Relaxed crystal structures

MgMo2O5 (Cmcm), relaxed in r2SCAN:
{"group": "Cmcm", "cell": {"a": 3.804, "b": 10.217, "c": 10.213}, "sites": [["Mg", "4c", 0, 0.1875, 0.25], ["Mo", "8f", 0, 0.1332, 0.5706], ["O", "4c", 0, 0.7631, 0.25], ["O", "8f", 0, 0.0445, 0.114], ["O", "8f", 0, 0.3139, 0.0608]]}
